Relaxed structures from a DFT study of these cases:
- (cyclopentadienyl)trimethoxohafnium adsorbed on bare Mo(110)
- the reaction HfCp(OMe)3 → C8H13HfO3* + H* (by C-H scission; HfCp(OMe)3 = (cyclopentadienyl)trimethoxohafnium) on bare Mo(110)
- the reaction HfCp(OMe)3 → Hf(C5H5)(OMe)2* + OMe* (HfCp(OMe)3 = (cyclopentadienyl)trimethoxohafnium) on bare Mo(110)
- the reaction HfCp(OMe)3 → Hf(OMe)3* + C5H5* (HfCp(OMe)3 = (cyclopentadienyl)trimethoxohafnium) on bare Mo(110)

They can include metastable forms and reference structures, such as a clean host or a free molecule. Learned potentials proposed many of the starting structures, and made any amorphous part.

A slab (C8H14HfMo64O3), relaxed in r2SCAN+rVV10 with the first 32 atoms held:
90
Lattice="10.8912 0 0 -3.6304 10.2683 0 0 0 27.5" pbc="T T F"
Mo 0.908 1.284 6
Mo 3.63 1.284 6
Mo 6.353 1.284 6
Mo 9.076 1.284 6
Mo 0 3.851 6
Mo 2.723 3.851 6
Mo 5.446 3.851 6
Mo 8.168 3.851 6
Mo -0.908 6.418 6
Mo 1.815 6.418 6
Mo 4.538 6.418 6
Mo 7.261 6.418 6
Mo -1.815 8.985 6
Mo 0.908 8.985 6
Mo 3.63 8.985 6
Mo 6.353 8.985 6
Mo 0 0 8.223
Mo 2.723 0 8.223
Mo 5.446 0 8.223
Mo 8.168 0 8.223
Mo -0.908 2.567 8.223
Mo 1.815 2.567 8.223
Mo 4.538 2.567 8.223
Mo 7.261 2.567 8.223
Mo -1.815 5.134 8.223
Mo 0.908 5.134 8.223
Mo 3.63 5.134 8.223
Mo 6.353 5.134 8.223
Mo -2.723 7.701 8.223
Mo 0 7.701 8.223
Mo 2.723 7.701 8.223
Mo 5.446 7.701 8.223
Mo 2.713 3.854 10.448
Mo 8.166 3.852 10.441
Mo 4.543 6.426 10.45
Mo 7.268 6.412 10.444
Mo -1.808 8.974 10.44
Mo 0.912 8.984 10.441
Mo 0.907 1.272 10.45
Mo 3.619 1.292 10.451
Mo 6.341 1.294 10.453
Mo 9.066 1.287 10.456
Mo 0.015 3.842 10.465
Mo 5.433 3.86 10.45
Mo -0.884 6.402 10.457
Mo 1.833 6.408 10.469
Mo 3.62 8.996 10.454
Mo 6.358 8.984 10.459
Mo 5.483 7.724 12.543
Mo 5.444 0.025 12.595
Mo 8.156 0.014 12.581
Mo 4.477 2.608 12.637
Mo 7.242 2.572 12.591
Mo 9.926 2.57 12.551
Mo 6.393 5.13 12.572
Mo 9.066 5.139 12.584
Mo -2.701 7.683 12.586
Mo -0.012 7.713 12.577
Mo 2.703 7.758 12.575
Mo -0.869 10.223 12.559
Mo 7.251 10.244 12.557
Mo 1.783 2.482 12.681
Mo 0.895 5.116 12.721
Mo 3.695 5.174 12.687
O 3.576 5.643 14.734
O 1.27 2.332 14.776
H 2.458 7.397 14.843
H -0.164 0.851 14.925
O 1.002 5.027 14.905
Hf 2.705 3.793 15.149
H 4.244 7.553 15.11
H 1.498 0.344 15.346
C 3.367 6.914 15.279
C 0.779 1.17 15.408
H -0.698 4.005 15.535
H -0.829 5.779 15.482
C -0.159 4.944 15.716
H 5.463 2.441 15.976
H 3.17 6.851 16.356
H 0.549 1.38 16.458
C 4.605 2.829 16.505
H 3.266 1.059 16.628
H 0.124 4.997 16.774
H 5.136 4.963 16.815
C 3.442 2.1 16.855
C 4.436 4.155 16.964
C 2.556 2.976 17.524
C 3.169 4.252 17.585
H 1.584 2.725 17.921
H 2.745 5.135 18.04

A slab (C8H14HfMo64O3), relaxed in r2SCAN+rVV10 with the first 32 atoms held:
90
Lattice="10.8912 0 0 -3.6304 10.2683 0 0 0 27.5" pbc="T T F"
Mo 0.908 1.284 6
Mo 3.63 1.284 6
Mo 6.353 1.284 6
Mo 9.076 1.284 6
Mo 0 3.851 6
Mo 2.723 3.851 6
Mo 5.446 3.851 6
Mo 8.168 3.851 6
Mo -0.908 6.418 6
Mo 1.815 6.418 6
Mo 4.538 6.418 6
Mo 7.261 6.418 6
Mo -1.815 8.985 6
Mo 0.908 8.985 6
Mo 3.63 8.985 6
Mo 6.353 8.985 6
Mo 0 0 8.223
Mo 2.723 0 8.223
Mo 5.446 0 8.223
Mo 8.168 0 8.223
Mo -0.908 2.567 8.223
Mo 1.815 2.567 8.223
Mo 4.538 2.567 8.223
Mo 7.261 2.567 8.223
Mo -1.815 5.134 8.223
Mo 0.908 5.134 8.223
Mo 3.63 5.134 8.223
Mo 6.353 5.134 8.223
Mo -2.723 7.701 8.223
Mo 0 7.701 8.223
Mo 2.723 7.701 8.223
Mo 5.446 7.701 8.223
Mo 0.916 1.294 10.443
Mo 4.521 6.392 10.412
Mo 7.254 6.412 10.433
Mo 3.624 8.976 10.433
Mo 3.638 1.28 10.452
Mo 6.379 1.268 10.467
Mo 9.09 1.265 10.467
Mo 2.717 3.843 10.46
Mo 5.451 3.845 10.453
Mo -0.005 3.854 10.452
Mo 8.164 3.853 10.45
Mo -0.929 6.437 10.465
Mo 1.807 6.421 10.453
Mo -1.836 8.995 10.465
Mo 0.91 8.981 10.454
Mo 6.359 8.996 10.458
Mo 5.412 7.663 12.523
Mo 2.75 0.019 12.559
Mo 5.457 0 12.576
Mo -0.897 2.598 12.554
Mo 1.838 2.603 12.568
Mo 4.552 2.57 12.593
Mo 7.26 2.596 12.583
Mo 0.902 5.146 12.593
Mo 3.642 5.15 12.565
Mo 6.351 5.131 12.598
Mo 9.071 5.142 12.568
Mo 0.025 7.706 12.588
Mo 2.715 7.699 12.597
Mo 0.038 0.051 12.69
Mo 8.151 7.679 12.752
Mo 4.532 10.248 12.766
O 0.054 0.07 14.81
O 8.089 7.805 14.843
O 4.721 10.257 14.831
Hf 6.112 8.605 15.056
H -0.776 7.927 15.246
H 2.081 0.007 15.287
H 9.186 1.827 15.326
H 7.407 1.719 15.43
H 1.284 1.591 15.454
C 1.149 0.511 15.587
C 8.346 1.177 15.601
H 3.319 7.128 15.724
C -1.701 7.518 15.681
H 5.47 5.525 15.782
H -1.577 6.434 15.788
C 4.242 7.326 16.25
C 5.379 6.479 16.281
H 0.967 0.299 16.647
H 8.427 0.933 16.667
H -1.844 7.973 16.667
C 4.526 8.462 17.032
C 6.358 7.097 17.083
H 3.855 9.29 17.196
H 7.33 6.689 17.309
C 5.848 8.342 17.534
H 6.347 9.037 18.194

A slab (C8H14HfMo64O3), relaxed in r2SCAN+rVV10 with the first 32 atoms held:
90
Lattice="10.8912 0 0 -3.6304 10.2683 0 0 0 27.5" pbc="T T F"
Mo 0.908 1.284 6
Mo 3.63 1.284 6
Mo 6.353 1.284 6
Mo 9.076 1.284 6
Mo 0 3.851 6
Mo 2.723 3.851 6
Mo 5.446 3.851 6
Mo 8.168 3.851 6
Mo -0.908 6.418 6
Mo 1.815 6.418 6
Mo 4.538 6.418 6
Mo 7.261 6.418 6
Mo -1.815 8.985 6
Mo 0.908 8.985 6
Mo 3.63 8.985 6
Mo 6.353 8.985 6
Mo 0 0 8.223
Mo 2.723 0 8.223
Mo 5.446 0 8.223
Mo 8.168 0 8.223
Mo -0.908 2.567 8.223
Mo 1.815 2.567 8.223
Mo 4.538 2.567 8.223
Mo 7.261 2.567 8.223
Mo -1.815 5.134 8.223
Mo 0.908 5.134 8.223
Mo 3.63 5.134 8.223
Mo 6.353 5.134 8.223
Mo -2.723 7.701 8.223
Mo 0 7.701 8.223
Mo 2.723 7.701 8.223
Mo 5.446 7.701 8.223
Mo 6.355 1.288 10.449
Mo -0.001 3.845 10.444
Mo 8.165 3.846 10.441
Mo 2.702 3.854 10.449
Mo 5.432 3.861 10.449
Mo 7.259 6.419 10.43
Mo 3.629 8.991 10.447
Mo 6.351 8.987 10.448
Mo 0.914 1.284 10.458
Mo 3.629 1.284 10.457
Mo 9.079 1.278 10.457
Mo -0.893 6.416 10.456
Mo 1.821 6.414 10.479
Mo 4.517 6.425 10.453
Mo -1.805 8.984 10.457
Mo 0.922 8.973 10.475
Mo 9.055 5.107 12.522
Mo 5.476 7.738 12.538
Mo 0.021 0.006 12.602
Mo 5.444 0.021 12.582
Mo 8.179 0.033 12.579
Mo 4.532 2.536 12.553
Mo 7.262 2.543 12.577
Mo -0.899 2.561 12.588
Mo 1.798 2.584 12.615
Mo 6.361 5.129 12.551
Mo -0.036 7.694 12.63
Mo 8.15 7.733 12.56
Mo -0.903 10.256 12.606
Mo 0.934 5.108 12.684
Mo 3.628 5.145 12.684
Mo 2.772 7.754 12.709
H -1.86 6.019 14.485
O 0.225 6.251 14.536
H 6.057 4.6 14.761
O 4.05 5.089 14.778
O 2.785 7.757 14.954
C -0.998 5.919 15.191
C 5.331 5.216 15.342
Hf 2.203 5.864 15.288
H 4.042 9.346 15.33
H 5.661 6.262 15.356
H -0.969 4.908 15.601
H 2.312 9.657 15.613
C 3.111 8.915 15.713
H -1.218 6.662 15.962
H 5.354 4.803 16.356
H 0.842 3.466 16.849
H 3.242 8.648 16.765
H 3.501 3.617 17.009
C 1.408 4.341 17.135
C 2.815 4.417 17.24
C 0.885 5.611 17.492
C 3.159 5.734 17.627
H -0.156 5.87 17.567
H 4.157 6.118 17.779
C 1.96 6.468 17.785
H 1.876 7.499 18.091

A slab (C8H14HfMo64O3), relaxed in r2SCAN+rVV10 with the first 32 atoms held:
90
Lattice="10.8912 0 0 -3.6304 10.2683 0 0 0 27.5" pbc="T T F"
Mo 0.908 1.284 6
Mo 3.63 1.284 6
Mo 6.353 1.284 6
Mo 9.076 1.284 6
Mo 0 3.851 6
Mo 2.723 3.851 6
Mo 5.446 3.851 6
Mo 8.168 3.851 6
Mo -0.908 6.418 6
Mo 1.815 6.418 6
Mo 4.538 6.418 6
Mo 7.261 6.418 6
Mo -1.815 8.985 6
Mo 0.908 8.985 6
Mo 3.63 8.985 6
Mo 6.353 8.985 6
Mo 0 0 8.223
Mo 2.723 0 8.223
Mo 5.446 0 8.223
Mo 8.168 0 8.223
Mo -0.908 2.567 8.223
Mo 1.815 2.567 8.223
Mo 4.538 2.567 8.223
Mo 7.261 2.567 8.223
Mo -1.815 5.134 8.223
Mo 0.908 5.134 8.223
Mo 3.63 5.134 8.223
Mo 6.353 5.134 8.223
Mo -2.723 7.701 8.223
Mo 0 7.701 8.223
Mo 2.723 7.701 8.223
Mo 5.446 7.701 8.223
Mo 3.633 1.285 10.45
Mo 6.357 1.287 10.447
Mo 8.167 3.846 10.446
Mo 5.427 3.864 10.449
Mo 7.261 6.414 10.449
Mo -1.82 8.988 10.445
Mo 0.912 1.287 10.451
Mo 9.083 1.278 10.456
Mo 0 3.851 10.451
Mo 2.707 3.867 10.457
Mo -0.892 6.407 10.467
Mo 1.838 6.402 10.47
Mo 4.517 6.425 10.459
Mo 0.921 8.974 10.466
Mo 3.629 8.985 10.451
Mo 6.35 8.98 10.451
Mo 4.531 2.55 12.542
Mo 6.366 5.14 12.545
Mo -0.034 7.726 12.527
Mo 2.702 0.004 12.589
Mo 5.437 0.023 12.574
Mo 8.187 0.013 12.573
Mo 9.976 2.546 12.572
Mo 1.803 2.552 12.578
Mo 7.279 2.551 12.572
Mo 9.053 5.134 12.571
Mo 5.456 7.72 12.575
Mo 8.158 7.719 12.589
Mo -3.612 10.256 12.605
Mo 0.915 5.09 12.718
Mo 3.605 5.151 12.739
Mo 2.762 7.714 12.714
H -1.538 5.628 14.814
H 1.418 9.827 14.788
O 3.991 4.92 14.9
O 0.515 5.387 14.874
O 2.342 7.978 14.88
H 5.172 3.245 15.138
H 6.045 4.798 15.1
H -0.945 4.044 15.444
C -0.757 5.122 15.423
Hf 2.361 6.026 15.415
C 2.135 9.262 15.425
C 5.126 4.297 15.453
H 3.081 9.806 15.493
H -0.85 5.55 16.425
H 1.652 9.199 16.405
H 5.113 4.34 16.545
H 3.207 3.852 17.56
H 0.641 4.519 17.633
C 2.825 4.86 17.611
C 1.464 5.215 17.645
C 3.588 6.057 17.632
H 4.664 6.138 17.61
C 1.373 6.629 17.667
C 2.692 7.141 17.684
H 0.463 7.212 17.686
H 2.978 8.179 17.711

A slab (C8H14HfMo64O3), relaxed in r2SCAN+rVV10 with the first 32 atoms held:
90
Lattice="10.8912 0 0 -3.6304 10.2683 0 0 0 27.5" pbc="T T F"
Mo 0.908 1.284 6
Mo 3.63 1.284 6
Mo 6.353 1.284 6
Mo 9.076 1.284 6
Mo 0 3.851 6
Mo 2.723 3.851 6
Mo 5.446 3.851 6
Mo 8.168 3.851 6
Mo -0.908 6.418 6
Mo 1.815 6.418 6
Mo 4.538 6.418 6
Mo 7.261 6.418 6
Mo -1.815 8.985 6
Mo 0.908 8.985 6
Mo 3.63 8.985 6
Mo 6.353 8.985 6
Mo 0 0 8.223
Mo 2.723 0 8.223
Mo 5.446 0 8.223
Mo 8.168 0 8.223
Mo -0.908 2.567 8.223
Mo 1.815 2.567 8.223
Mo 4.538 2.567 8.223
Mo 7.261 2.567 8.223
Mo -1.815 5.134 8.223
Mo 0.908 5.134 8.223
Mo 3.63 5.134 8.223
Mo 6.353 5.134 8.223
Mo -2.723 7.701 8.223
Mo 0 7.701 8.223
Mo 2.723 7.701 8.223
Mo 5.446 7.701 8.223
Mo 3.632 1.284 10.448
Mo 9.078 1.281 10.445
Mo -0.001 3.852 10.444
Mo 1.808 6.422 10.442
Mo 7.26 6.416 10.448
Mo -1.809 8.981 10.434
Mo 3.629 8.985 10.444
Mo 0.926 1.267 10.471
Mo 6.358 1.279 10.452
Mo 5.448 3.849 10.457
Mo 8.175 3.847 10.452
Mo 2.717 3.857 10.451
Mo -0.925 6.434 10.464
Mo 4.53 6.42 10.45
Mo 0.887 8.995 10.464
Mo 6.375 8.972 10.471
Mo 5.476 0.006 12.573
Mo 8.165 0.005 12.59
Mo 1.805 2.606 12.567
Mo 4.559 2.587 12.555
Mo 7.282 2.552 12.599
Mo 9.979 2.569 12.59
Mo 0.903 5.138 12.576
Mo 3.616 5.144 12.581
Mo 6.342 5.107 12.555
Mo 9.081 5.103 12.573
Mo -0.022 7.718 12.598
Mo 2.718 7.704 12.576
Mo 5.406 7.698 12.568
Mo -3.628 10.266 12.562
Mo 2.763 0.044 12.745
Mo 8.141 7.648 12.746
O 2.853 0.365 14.81
O 7.874 7.447 14.812
H 2.065 2.232 15.242
H 5.853 7.597 15.247
H 3.851 2.108 15.271
H 6.539 5.942 15.259
H 0.967 7.063 15.269
C 2.916 1.587 15.516
C 6.736 6.992 15.514
Hf -1.701 8.903 15.48
C 0.342 7.488 16.046
O -3.151 9.924 16.176
H 9.356 0.02 16.273
H -0.499 1.454 16.293
H -1.179 5.899 16.37
H 1.284 9.47 16.403
C 10.303 0.421 16.648
H 2.873 1.404 16.595
H 6.897 7.08 16.594
C -0.773 6.86 16.653
C 0.529 8.746 16.67
C -1.282 7.73 17.64
H 10.285 0.42 17.743
C -0.474 8.901 17.651
H -2.135 7.549 18.277
H -0.613 9.756 18.296

A slab (C8H14HfMo64O3), relaxed in r2SCAN+rVV10 with the first 32 atoms held:
90
Lattice="10.8912 0 0 -3.6304 10.2683 0 0 0 27.5" pbc="T T F"
Mo 0.908 1.284 6
Mo 3.63 1.284 6
Mo 6.353 1.284 6
Mo 9.076 1.284 6
Mo 0 3.851 6
Mo 2.723 3.851 6
Mo 5.446 3.851 6
Mo 8.168 3.851 6
Mo -0.908 6.418 6
Mo 1.815 6.418 6
Mo 4.538 6.418 6
Mo 7.261 6.418 6
Mo -1.815 8.985 6
Mo 0.908 8.985 6
Mo 3.63 8.985 6
Mo 6.353 8.985 6
Mo 0 0 8.223
Mo 2.723 0 8.223
Mo 5.446 0 8.223
Mo 8.168 0 8.223
Mo -0.908 2.567 8.223
Mo 1.815 2.567 8.223
Mo 4.538 2.567 8.223
Mo 7.261 2.567 8.223
Mo -1.815 5.134 8.223
Mo 0.908 5.134 8.223
Mo 3.63 5.134 8.223
Mo 6.353 5.134 8.223
Mo -2.723 7.701 8.223
Mo 0 7.701 8.223
Mo 2.723 7.701 8.223
Mo 5.446 7.701 8.223
Mo 8.162 3.852 10.443
Mo -0.915 6.424 10.436
Mo 1.812 6.401 10.446
Mo 7.247 6.428 10.446
Mo -1.816 8.986 10.44
Mo 0.913 8.988 10.448
Mo 3.636 8.981 10.448
Mo 0.92 1.283 10.458
Mo 3.643 1.281 10.454
Mo 6.364 1.273 10.46
Mo 9.079 1.29 10.454
Mo -0.011 3.848 10.457
Mo 2.73 3.846 10.463
Mo 5.437 3.852 10.453
Mo 4.53 6.415 10.471
Mo 6.342 9.001 10.46
Mo 0.862 5.121 12.543
Mo 0.045 0.016 12.566
Mo 2.744 0.001 12.589
Mo -0.909 2.59 12.552
Mo 1.843 2.567 12.58
Mo 4.534 2.57 12.59
Mo 7.247 2.589 12.578
Mo 6.373 5.119 12.578
Mo 3.69 5.162 12.648
Mo 9.052 5.151 12.587
Mo 2.625 7.64 12.609
Mo -2.688 7.691 12.576
Mo -0.06 7.735 12.583
Mo 8.158 0.041 12.705
Mo 5.495 7.688 12.669
Mo 1.858 10.21 12.654
O 3.003 6.529 14.526
H 1.676 4.908 14.637
O 5.432 7.651 14.849
O 4.923 10.243 14.764
H 6.968 9.896 14.928
Hf 3.61 8.647 15.042
C 2.006 5.789 15.233
H 10.035 1.309 15.266
C 9.788 0.247 15.376
H 5.448 5.635 15.355
H 1.138 6.394 15.49
H 6.999 6.496 15.521
C 5.915 6.586 15.649
H 5.031 0.563 15.843
H 2.453 5.353 16.132
H 0.664 8.296 16.208
C 1.976 10.077 16.364
H 6.126 10.252 16.44
C 1.591 8.727 16.556
H 5.689 6.78 16.705
H 7.434 0.907 16.97
C 3.234 10.259 16.975
C 2.619 8.076 17.278
C 3.645 9.024 17.528
H 2.623 7.047 17.6
H 4.56 8.839 18.071

A slab (C8H14HfMo64O3), relaxed in r2SCAN+rVV10 with the first 32 atoms held:
90
Lattice="10.8912 0 0 -3.6304 10.2683 0 0 0 27.5" pbc="T T F"
Mo 0.908 1.284 6
Mo 3.63 1.284 6
Mo 6.353 1.284 6
Mo 9.076 1.284 6
Mo 0 3.851 6
Mo 2.723 3.851 6
Mo 5.446 3.851 6
Mo 8.168 3.851 6
Mo -0.908 6.418 6
Mo 1.815 6.418 6
Mo 4.538 6.418 6
Mo 7.261 6.418 6
Mo -1.815 8.985 6
Mo 0.908 8.985 6
Mo 3.63 8.985 6
Mo 6.353 8.985 6
Mo 0 0 8.223
Mo 2.723 0 8.223
Mo 5.446 0 8.223
Mo 8.168 0 8.223
Mo -0.908 2.567 8.223
Mo 1.815 2.567 8.223
Mo 4.538 2.567 8.223
Mo 7.261 2.567 8.223
Mo -1.815 5.134 8.223
Mo 0.908 5.134 8.223
Mo 3.63 5.134 8.223
Mo 6.353 5.134 8.223
Mo -2.723 7.701 8.223
Mo 0 7.701 8.223
Mo 2.723 7.701 8.223
Mo 5.446 7.701 8.223
Mo 0.889 1.268 10.44
Mo 3.629 1.276 10.444
Mo 8.171 3.849 10.449
Mo -0.003 3.861 10.433
Mo 2.709 3.869 10.446
Mo 5.425 3.859 10.449
Mo 7.27 6.42 10.44
Mo -1.811 8.983 10.438
Mo 0.9 8.982 10.447
Mo 3.611 8.983 10.437
Mo 6.351 1.28 10.451
Mo 9.079 1.289 10.473
Mo -0.887 6.407 10.457
Mo 1.829 6.401 10.467
Mo 4.544 6.423 10.451
Mo 6.34 8.984 10.47
Mo 2.712 0.007 12.599
Mo 5.478 0.01 12.589
Mo 8.13 0.022 12.639
Mo 1.804 2.546 12.564
Mo 4.497 2.556 12.602
Mo 7.153 2.623 12.588
Mo 9.94 2.564 12.634
Mo 6.392 5.14 12.569
Mo 9.064 5.099 12.573
Mo -0.008 7.72 12.57
Mo 2.722 7.741 12.563
Mo 5.46 7.723 12.56
Mo 8.157 7.714 12.584
Mo -3.554 10.228 12.621
Mo 0.862 5.112 12.737
Mo 3.67 5.185 12.696
O 9.615 0.865 14.011
O 3.767 5.277 14.841
O 0.849 5.034 14.925
Hf 2.428 3.772 15.034
H 4.586 7.095 15.336
C 9.544 0.831 15.438
H -1.021 5.543 15.625
H 5.655 5.689 15.57
H 0.175 6.858 15.61
C 4.623 6.048 15.66
H 8.6 1.284 15.753
H 10.382 1.397 15.846
C 0.033 5.789 15.8
H 5.96 10.06 15.772
H 4.258 1.321 15.907
H 1.632 0.864 16.012
C 2.132 1.717 16.445
C 3.53 1.953 16.394
H 4.297 5.983 16.703
H 0.297 5.565 16.839
C 1.535 2.79 17.149
C 3.791 3.166 17.069
H 4.763 3.621 17.184
H 0.481 2.914 17.355
C 2.56 3.693 17.531
H 2.425 4.611 18.084

A slab (C8H14HfMo64O3), relaxed in r2SCAN+rVV10 with the first 32 atoms held:
90
Lattice="10.8912 0 0 -3.6304 10.2683 0 0 0 27.5" pbc="T T F"
Mo 0.908 1.284 6
Mo 3.63 1.284 6
Mo 6.353 1.284 6
Mo 9.076 1.284 6
Mo 0 3.851 6
Mo 2.723 3.851 6
Mo 5.446 3.851 6
Mo 8.168 3.851 6
Mo -0.908 6.418 6
Mo 1.815 6.418 6
Mo 4.538 6.418 6
Mo 7.261 6.418 6
Mo -1.815 8.985 6
Mo 0.908 8.985 6
Mo 3.63 8.985 6
Mo 6.353 8.985 6
Mo 0 0 8.223
Mo 2.723 0 8.223
Mo 5.446 0 8.223
Mo 8.168 0 8.223
Mo -0.908 2.567 8.223
Mo 1.815 2.567 8.223
Mo 4.538 2.567 8.223
Mo 7.261 2.567 8.223
Mo -1.815 5.134 8.223
Mo 0.908 5.134 8.223
Mo 3.63 5.134 8.223
Mo 6.353 5.134 8.223
Mo -2.723 7.701 8.223
Mo 0 7.701 8.223
Mo 2.723 7.701 8.223
Mo 5.446 7.701 8.223
Mo 3.626 1.31 10.439
Mo 0.006 3.837 10.446
Mo 5.453 3.852 10.442
Mo 8.176 3.851 10.446
Mo -0.918 6.425 10.445
Mo 1.81 6.415 10.439
Mo 7.256 6.412 10.449
Mo -1.826 8.966 10.419
Mo 0.902 1.283 10.457
Mo 6.332 1.299 10.457
Mo 9.067 1.275 10.463
Mo 2.744 3.83 10.46
Mo 4.515 6.437 10.477
Mo 0.935 8.967 10.477
Mo 3.628 8.984 10.461
Mo 6.365 8.982 10.465
Mo 0.892 5.156 12.537
Mo 0.003 0.003 12.603
Mo 5.423 0.027 12.573
Mo 7.3 2.579 12.581
Mo 9.951 2.568 12.57
Mo 3.73 5.121 12.56
Mo -1.817 5.168 12.583
Mo 6.399 5.153 12.566
Mo -2.703 7.723 12.606
Mo 5.487 7.723 12.579
Mo -0.049 7.773 12.604
Mo -0.925 10.265 12.574
Mo 4.519 10.262 12.563
Mo 1.77 2.585 12.693
Mo 4.585 2.584 12.698
Mo 2.703 7.667 12.977
C 1.761 6.323 14.685
H 1.106 5.442 14.773
H 3.808 5.395 14.844
C 3.191 6.304 14.78
O 4.729 2.482 14.909
O 1.671 2.597 14.941
C 1.338 7.682 14.855
H 0.301 8.023 14.948
Hf 3.16 1.227 15.027
C 3.647 7.637 15.067
C 2.497 8.488 15.115
H 4.662 7.913 15.323
H 6.737 2.339 15.379
H 2.487 9.532 15.401
H -0.121 1.683 15.479
H -0.133 3.457 15.462
H 6.004 3.944 15.603
C 0.472 2.578 15.71
C 5.831 2.868 15.71
O 3.081 0.006 16.51
H -1.419 8.422 16.74
H 0.716 2.592 16.778
H 5.635 2.624 16.759
C -0.793 9.135 17.288
H 0.15 8.645 17.55
H -1.308 9.413 18.213

A slab (C8H14HfMo64O3), relaxed in r2SCAN+rVV10 with the first 32 atoms held:
90
Lattice="10.8912 0 0 -3.6304 10.2683 0 0 0 27.5" pbc="T T F"
Mo 0.908 1.284 6
Mo 3.63 1.284 6
Mo 6.353 1.284 6
Mo 9.076 1.284 6
Mo 0 3.851 6
Mo 2.723 3.851 6
Mo 5.446 3.851 6
Mo 8.168 3.851 6
Mo -0.908 6.418 6
Mo 1.815 6.418 6
Mo 4.538 6.418 6
Mo 7.261 6.418 6
Mo -1.815 8.985 6
Mo 0.908 8.985 6
Mo 3.63 8.985 6
Mo 6.353 8.985 6
Mo 0 0 8.223
Mo 2.723 0 8.223
Mo 5.446 0 8.223
Mo 8.168 0 8.223
Mo -0.908 2.567 8.223
Mo 1.815 2.567 8.223
Mo 4.538 2.567 8.223
Mo 7.261 2.567 8.223
Mo -1.815 5.134 8.223
Mo 0.908 5.134 8.223
Mo 3.63 5.134 8.223
Mo 6.353 5.134 8.223
Mo -2.723 7.701 8.223
Mo 0 7.701 8.223
Mo 2.723 7.701 8.223
Mo 5.446 7.701 8.223
Mo 0.917 1.298 10.448
Mo 3.647 1.275 10.446
Mo 6.38 1.274 10.45
Mo 2.694 3.825 10.424
Mo -0.012 3.865 10.449
Mo 4.527 6.399 10.42
Mo 9.085 1.278 10.46
Mo 5.448 3.855 10.454
Mo 8.164 3.861 10.45
Mo -0.927 6.435 10.462
Mo 1.81 6.424 10.46
Mo 7.245 6.421 10.474
Mo -1.831 8.989 10.464
Mo 0.918 8.976 10.456
Mo 3.641 8.978 10.466
Mo 6.36 8.997 10.452
Mo 1.828 2.604 12.525
Mo 3.606 5.106 12.535
Mo 2.776 0.006 12.565
Mo 5.456 0.005 12.595
Mo 0.054 0.083 12.617
Mo 4.573 2.536 12.565
Mo -0.916 2.625 12.564
Mo 7.249 2.588 12.578
Mo -1.816 5.142 12.59
Mo 0.9 5.163 12.595
Mo 5.366 7.643 12.621
Mo 0.015 7.7 12.596
Mo 8.158 0.037 12.733
Mo 6.378 5.103 12.672
Mo -2.702 7.692 12.739
Mo 2.673 7.761 12.652
C 4.751 5.811 14.338
H 3.799 5.106 14.431
O 0.188 0.338 14.798
C 4.407 7.21 14.753
H 3.325 7.494 14.755
O 8.106 7.848 14.912
Hf 6.311 8.885 14.855
O 4.695 10.228 14.89
H 2.218 0.044 15.154
H 1.631 1.728 15.291
H 6.186 4.351 15.307
C 5.756 5.346 15.302
C 1.373 0.677 15.48
H 8.822 1.867 15.541
H 7.087 1.456 15.578
H -0.83 7.677 15.554
C 8.098 1.066 15.743
H -1.83 6.219 15.738
C -1.835 7.313 15.806
C 5.055 7.415 16.083
C 5.875 6.271 16.318
H 1.244 0.538 16.561
H 8.191 0.753 16.791
H -2.075 7.611 16.834
H 4.596 8.004 16.873
H 6.5 6.14 17.193
